Relaxed surfaces of La3Au7Ge4 (C2/m)

Miller indices refer to the conventional cell with roughly a = 16.6 Å, b = 4.5 Å, c = 9.8 Å, beta = 125.4°. A slab's termination, or an adsorbate's site, needn't be the most stable one. Unless it was free, the lattice is the bulk crystal's, which may come from another functional.

A (001) slab (14 Au, 8 Ge and 6 La atoms), relaxed in r2SCAN with the first 11 atoms held:
28
Lattice="4.475 0 0 -2.2375 8.2888 0 0 0 30.7598" pbc="T T F"
Ge 0 3.029 12.985
Ge 0 7.166 14.1
Au 2.238 1.564 14.175
La 2.238 4.905 14.223
Au 2.238 8.184 15.017
Au 0 2.845 15.743
Au 0 5.794 16.468
La 2.238 0.784 17.262
Au 2.238 4.125 17.31
Ge 2.238 6.812 17.385
Ge 0 2.66 18.501
Au 2.238 5.859 8.54
Au 0 0.465 8.608
Ge 2.238 1.544 9.046
La 0 3.709 9.265
Au 0 7.282 9.485
Ge 2.238 5.085 10.967
Au 2.238 2.492 11.464
La 0 0.052 11.787
Au 0 5.82 11.901
Au 0 0.103 19.446
La 0 5.674 19.585
Au 2.238 3.264 19.995
Ge 2.238 0.194 21.112
Au 2.238 6.973 21.853
La 0 2.16 21.959
Ge 2.238 4.303 22.428
Au 0 5.45 22.602

A (20-1) slab (14 Au, 8 Ge and 6 La atoms), relaxed in r2SCAN with the first 10 atoms held:
28
Lattice="4.475 0 0 2.2375 8.3382 0 0 0 30.0682" pbc="T T F"
Au 2.238 5.461 12.667
Ge 2.238 2.783 13.351
Au 4.475 1.575 14.192
La 4.475 7.547 14.151
Au 4.475 4.371 14.372
Au 2.238 5.691 15.696
Ge 4.475 0.031 16.261
La 2.238 2.584 16.605
Ge 4.475 5.138 16.949
Au 4.475 7.815 17.514
Au 4.477 2.512 8.159
Au 2.238 4.189 8.463
Ge 4.475 5.392 8.499
Ge 2.239 1.429 8.556
La 2.239 7.533 8.981
Au 4.476 6.153 10.978
Au 2.238 0.712 11.051
La 4.475 3.067 11.13
Ge 2.238 8.133 12.084
Au 4.476 0.88 18.774
La 2.237 6.007 19.004
Au 4.475 3.703 19.142
Ge 2.238 2.326 19.818
Au 4.477 8.163 20.679
Ge 4.475 5.307 21.523
Au 2.239 6.864 21.856
La 4.475 1.824 21.975
Au 2.237 3.948 21.991

A (112) slab (28 Au, 16 Ge and 12 La atoms), relaxed in r2SCAN:
56
Lattice="8.5855 0 0 3.1601 12.855 0 0 0 25.1282" pbc="T T F"
Ge 5.683 6.442 7.546
Ge 1.762 4.839 8.066
Au 1.91 2.361 8.171
Au 8.085 6.257 8.206
La 6.374 11.935 8.547
La 7.387 3.32 8.606
Au 2.812 10.864 8.578
Au 6.347 0.126 8.693
La 2.909 7.587 8.685
Au 6.338 8.588 8.768
Au 8.885 9.7 8.938
Au 4.376 4.71 8.965
Ge 0.498 0.425 9.084
Ge 4.507 1.869 9.096
Ge 4.586 9.752 10.295
Au 9.584 5.513 10.504
Au 7.655 1.393 11.079
Ge 9.322 8.037 11.077
La 2.103 2.537 11.179
La 6.38 6.708 11.166
Au 7.034 10.356 11.155
Au 5.363 3.307 11.264
Au 4.812 12.182 11.313
Au 4.549 0.378 11.358
La 10.27 11.074 11.397
Ge 3.516 5.436 11.649
Ge 7.933 3.935 11.839
Au 3.286 8.223 11.879
Au 8.054 8.789 13.249
Ge 0.247 0.221 13.289
Ge 7.824 11.575 13.479
La 9.655 5.937 13.732
Au 3.631 3.779 13.77
Au 6.528 4.829 13.815
Au 2.817 0.85 13.864
La 6.077 1.619 13.949
Au 9.11 2.764 14.049
Au 4.306 6.656 13.973
La 4.959 10.303 13.962
Ge 10.603 8.974 14.051
Au 10.341 11.498 14.625
Ge 6.754 7.259 14.833
Ge 3.673 2.288 16.032
Ge 7.682 3.731 16.044
Au 2.454 7.311 16.19
Au 6.964 12.302 16.164
Au 1.832 4.03 16.435
Au 5.002 8.424 16.36
La 8.431 9.425 16.443
La 0.793 0.836 16.522
La 4.966 5.077 16.582
Au 8.528 6.147 16.55
Au 3.255 10.755 16.922
Au 6.27 1.795 16.957
Ge 9.577 12.172 17.062
Ge 5.657 10.57 17.582

A (010) slab (35 Au, 20 Ge and 15 La atoms), relaxed in r2SCAN:
70
Lattice="9.7537 0 0 0.0842 13.4654 0 0 0 24.59" pbc="T T F"
Ge 6.448 8.859 7.427
Au 2.378 2.023 7.536
Ge 7.211 2.145 7.499
Ge 3.263 4.47 7.578
Au 5.594 0.141 7.837
La 9.718 4.186 7.834
Au 5.794 4.329 7.769
La 9.606 8.999 7.828
Au 7.343 11.256 7.787
Ge 3.174 13.034 7.882
La 9.506 0.127 7.974
Au 4.042 8.611 7.954
Au 7.474 6.623 8.09
Au 2.043 6.618 8.215
Au 1.64 11.185 9.183
Ge 2.182 8.677 9.892
La 4.874 10.961 9.893
Ge 1.124 2.142 9.985
Au 8.229 2.338 9.971
La 4.909 2.415 9.96
Au 7.385 8.851 10.035
Ge 8.803 11.205 9.974
Au 2.388 4.473 10.087
Ge 7.708 5.02 10.066
La 4.871 6.66 10.154
Au 9.791 6.823 10.262
Au 7.214 13.276 10.314
Au 2.699 0.061 10.419
Ge 7.027 1.833 12.284
Au 2.528 2.13 12.288
La 9.715 4.153 12.29
Ge 3.775 4.432 12.282
Au 6.314 4.47 12.292
Au 2.137 6.517 12.299
Au 7.746 6.918 12.273
Ge 6 8.901 12.284
Au 3.416 9.044 12.281
La 0.213 9.34 12.282
Au 7.176 11.213 12.28
Ge 2.798 11.707 12.279
Au 5.048 13.42 12.285
La 9.77 13.419 12.28
Au 2.695 0.046 14.149
Au 9.772 6.813 14.308
Au 7.22 13.267 14.251
La 4.873 6.654 14.419
Au 2.397 4.452 14.485
Ge 7.702 5.003 14.521
Au 7.392 8.838 14.528
Ge 1.122 2.126 14.587
Au 8.229 2.329 14.601
La 4.909 2.401 14.61
Ge 8.809 11.195 14.592
Ge 2.172 8.662 14.664
La 4.882 10.959 14.668
Au 1.647 11.172 15.405
Au 2.041 6.605 16.346
Au 7.468 6.616 16.49
La 9.51 0.113 16.596
Au 4.028 8.615 16.599
Au 5.602 0.13 16.731
La 9.728 4.173 16.739
La 9.606 8.983 16.737
Ge 3.182 13.023 16.686
Au 5.793 4.319 16.8
Au 7.351 11.239 16.777
Au 2.383 2.01 17.041
Ge 3.264 4.46 16.998
Ge 7.214 2.136 17.071
Ge 6.436 8.853 17.133
